Relaxed structures: Fm-3m Ag(110) on P4/mcc TaTe4(100)

12 cells of Ag(110) on 3 of TaTe4(100), with [1-1-1] along [001]; the film is strained by −1.7% and −2.9% in the plane and +2.7% along its normal. The learned potential PET-MAD placed the film on the substrate, for up to three pairs of terminations. DFT then relaxed up to 6 Å on each side of the interface, with the rest of the substrate held and the rest of the film rigid, and the same atoms of each slab alone.

The interface (Ag96Ta12Te48), relaxed in r2SCAN+rVV10:
156
Lattice="0 6.8657 0 -19.655 0 0 0 0 38.4" pbc="T T F"
Te -13.731 0.004 7.696
Te -7.179 0.004 7.696
Te -0.628 0.004 7.696
Te -19.029 3.436 7.698
Te -12.477 3.436 7.698
Te -5.926 3.436 7.698
Te -17.57 0.003 8.808
Te -11.018 0.003 8.808
Te -4.467 0.003 8.808
Te -15.192 3.438 8.804
Te -8.64 3.438 8.804
Te -2.089 3.438 8.804
Ta -13.105 1.724 9.902
Ta -6.553 1.724 9.902
Ta -0.001 1.724 9.902
Ta -13.106 5.157 9.9
Ta -6.555 5.157 9.9
Ta -0.003 5.157 9.9
Te -15.257 0.005 10.777
Te -8.705 0.005 10.777
Te -2.153 0.005 10.777
Te -17.503 3.44 10.773
Te -10.952 3.44 10.773
Te -4.4 3.44 10.773
Te -18.631 0.003 12.001
Te -12.08 0.003 12.001
Te -5.528 0.003 12.001
Te -14.131 3.436 12.004
Te -7.579 3.436 12.004
Te -1.028 3.436 12.004
Te -0.933 0.23 14.226
Te -12.172 3.387 14.227
Te -18.733 3.667 14.198
Te -7.452 6.7 14.234
Te -14.013 6.817 14.23
Te -5.633 3.273 14.272
Te -17.495 0.234 15.316
Te -8.687 3.259 15.359
Te -15.184 3.407 15.378
Te -11.002 6.794 15.407
Te -2.124 3.646 15.526
Te -4.443 6.737 15.539
Ta -19.616 2.005 16.339
Ta -19.61 5.427 16.328
Ta -6.581 1.507 16.388
Ta -13.088 1.665 16.353
Ta -6.582 4.962 16.383
Ta -13.095 5.087 16.364
Te -2.055 0.226 17.331
Te -10.983 3.348 17.325
Te -17.467 3.683 17.259
Te -8.726 6.683 17.302
Te -15.188 6.845 17.318
Te -4.476 3.315 17.417
Te -18.585 0.307 18.348
Te -7.585 3.207 18.411
Te -14.01 3.342 18.539
Te -12.206 6.826 18.624
Te -0.6 3.794 18.663
Te -5.944 6.612 18.763
Ag -3.484 0.184 19.849
Ag -10.842 2.2 20.326
Ag -2.925 4.241 20.289
Ag -17.617 4.283 20.337
Ag -9.297 6.727 20.298
Ag -15.958 2.046 20.353
Ag -5.747 2.308 20.378
Ag -14.331 6.651 20.412
Ag -1.251 1.819 20.535
Ag -12.497 4.426 20.553
Ag -7.573 4.571 20.723
Ag -19.265 6.503 20.804
Ag -8.45 2.147 21.844
Ag -15.108 4.339 21.838
Ag -6.706 6.861 21.835
Ag -18.317 2.03 21.93
Ag -13.403 2.094 21.859
Ag -10.087 4.44 21.915
Ag -16.68 6.619 21.875
Ag -11.711 6.739 21.867
Ag -3.575 2.045 22.005
Ag -0.405 4.195 21.958
Ag -5.084 4.514 21.964
Ag -2.049 6.492 22.068
Ag -10.926 2.131 23.343
Ag -14.199 6.65 23.348
Ag -9.247 6.722 23.32
Ag -15.846 2.06 23.358
Ag -6.024 2.171 23.4
Ag -17.516 4.351 23.352
Ag -12.589 4.393 23.401
Ag -1.116 1.987 23.465
Ag -2.765 4.3 23.496
Ag -7.628 4.447 23.465
Ag -19.128 6.606 23.52
Ag -4.424 6.692 23.505
Ag -13.39 2.081 24.847
Ag -11.738 6.687 24.848
Ag -18.278 2.079 24.886
Ag -8.493 2.114 24.865
Ag -3.578 2.074 24.942
Ag -0.286 4.33 24.901
Ag -15.039 4.361 24.857
Ag -10.122 4.402 24.88
Ag -5.212 4.388 24.931
Ag -16.643 6.649 24.882
Ag -1.939 6.63 24.945
Ag -6.863 6.712 24.887
Ag -15.851 2.086 26.371
Ag -10.937 2.086 26.371
Ag -6.023 2.086 26.371
Ag -1.109 2.086 26.371
Ag -17.488 4.375 26.371
Ag -12.575 4.375 26.371
Ag -7.661 4.375 26.371
Ag -2.747 4.375 26.371
Ag -19.126 6.663 26.371
Ag -14.213 6.663 26.371
Ag -9.299 6.663 26.371
Ag -4.385 6.663 26.371
Ag -18.309 2.084 27.84
Ag -13.395 2.084 27.84
Ag -8.482 2.084 27.84
Ag -3.568 2.084 27.84
Ag -15.033 4.373 27.84
Ag -10.12 4.373 27.84
Ag -5.206 4.373 27.84
Ag -0.292 4.373 27.84
Ag -16.671 6.661 27.84
Ag -11.757 6.661 27.84
Ag -6.844 6.661 27.84
Ag -1.93 6.661 27.84
Ag -15.854 2.083 29.359
Ag -10.94 2.083 29.359
Ag -6.026 2.083 29.359
Ag -1.112 2.083 29.359
Ag -17.491 4.371 29.359
Ag -12.578 4.371 29.359
Ag -7.664 4.371 29.359
Ag -2.75 4.371 29.359
Ag -19.129 6.66 29.359
Ag -14.216 6.66 29.359
Ag -9.302 6.66 29.359
Ag -4.388 6.66 29.359
Ag -18.313 2.083 30.749
Ag -13.399 2.083 30.749
Ag -8.486 2.083 30.749
Ag -3.572 2.083 30.749
Ag -15.037 4.371 30.749
Ag -10.124 4.371 30.749
Ag -5.21 4.371 30.749
Ag -0.296 4.371 30.749
Ag -16.675 6.66 30.749
Ag -11.761 6.66 30.749
Ag -6.848 6.66 30.749
Ag -1.934 6.66 30.749

The strained slab of Fm-3m Ag(110) alone (Ag96), relaxed in r2SCAN+rVV10:
96
Lattice="0 6.8657 0 -19.655 0 0 0 0 24" pbc="T T F"
Ag -15.84 2.097 6.85
Ag -10.927 2.097 6.85
Ag -6.013 2.097 6.85
Ag -1.099 2.097 6.85
Ag -17.478 4.385 6.85
Ag -12.564 4.385 6.85
Ag -7.651 4.385 6.85
Ag -2.737 4.385 6.85
Ag -19.116 6.674 6.85
Ag -14.202 6.674 6.85
Ag -9.289 6.674 6.85
Ag -4.375 6.674 6.85
Ag -18.297 2.096 8.253
Ag -13.383 2.096 8.253
Ag -8.469 2.096 8.253
Ag -3.556 2.096 8.253
Ag -15.021 4.385 8.253
Ag -10.107 4.385 8.253
Ag -5.194 4.385 8.253
Ag -0.28 4.385 8.253
Ag -16.659 6.673 8.253
Ag -11.745 6.673 8.253
Ag -6.831 6.673 8.253
Ag -1.918 6.673 8.253
Ag -15.839 2.096 9.788
Ag -10.926 2.096 9.788
Ag -6.012 2.096 9.788
Ag -1.098 2.096 9.788
Ag -17.477 4.385 9.788
Ag -12.563 4.385 9.788
Ag -7.65 4.385 9.788
Ag -2.736 4.385 9.788
Ag -19.115 6.673 9.788
Ag -14.201 6.673 9.788
Ag -9.288 6.673 9.788
Ag -4.374 6.673 9.788
Ag -18.296 2.096 11.245
Ag -13.382 2.096 11.245
Ag -8.468 2.096 11.245
Ag -3.555 2.096 11.245
Ag -15.02 4.385 11.245
Ag -10.106 4.385 11.245
Ag -5.193 4.385 11.245
Ag -0.279 4.385 11.245
Ag -16.658 6.673 11.245
Ag -11.744 6.673 11.245
Ag -6.83 6.673 11.245
Ag -1.917 6.673 11.245
Ag -15.839 2.096 12.742
Ag -10.925 2.096 12.742
Ag -6.011 2.096 12.742
Ag -1.097 2.096 12.742
Ag -17.476 4.385 12.742
Ag -12.563 4.385 12.742
Ag -7.649 4.385 12.742
Ag -2.735 4.385 12.742
Ag -19.114 6.673 12.742
Ag -14.201 6.673 12.742
Ag -9.287 6.673 12.742
Ag -4.373 6.673 12.742
Ag -18.297 2.094 14.211
Ag -13.383 2.094 14.211
Ag -8.47 2.094 14.211
Ag -3.556 2.094 14.211
Ag -15.021 4.383 14.211
Ag -10.107 4.383 14.211
Ag -5.194 4.383 14.211
Ag -0.28 4.383 14.211
Ag -16.659 6.671 14.211
Ag -11.745 6.671 14.211
Ag -6.832 6.671 14.211
Ag -1.918 6.671 14.211
Ag -15.841 2.093 15.73
Ag -10.928 2.093 15.73
Ag -6.014 2.093 15.73
Ag -1.1 2.093 15.73
Ag -17.479 4.381 15.73
Ag -12.566 4.381 15.73
Ag -7.652 4.381 15.73
Ag -2.738 4.381 15.73
Ag -19.117 6.67 15.73
Ag -14.204 6.67 15.73
Ag -9.29 6.67 15.73
Ag -4.376 6.67 15.73
Ag -18.301 2.093 17.121
Ag -13.387 2.093 17.121
Ag -8.474 2.093 17.121
Ag -3.56 2.093 17.121
Ag -15.025 4.381 17.121
Ag -10.111 4.381 17.121
Ag -5.198 4.381 17.121
Ag -0.284 4.381 17.121
Ag -16.663 6.67 17.121
Ag -11.749 6.67 17.121
Ag -6.836 6.67 17.121
Ag -1.922 6.67 17.121
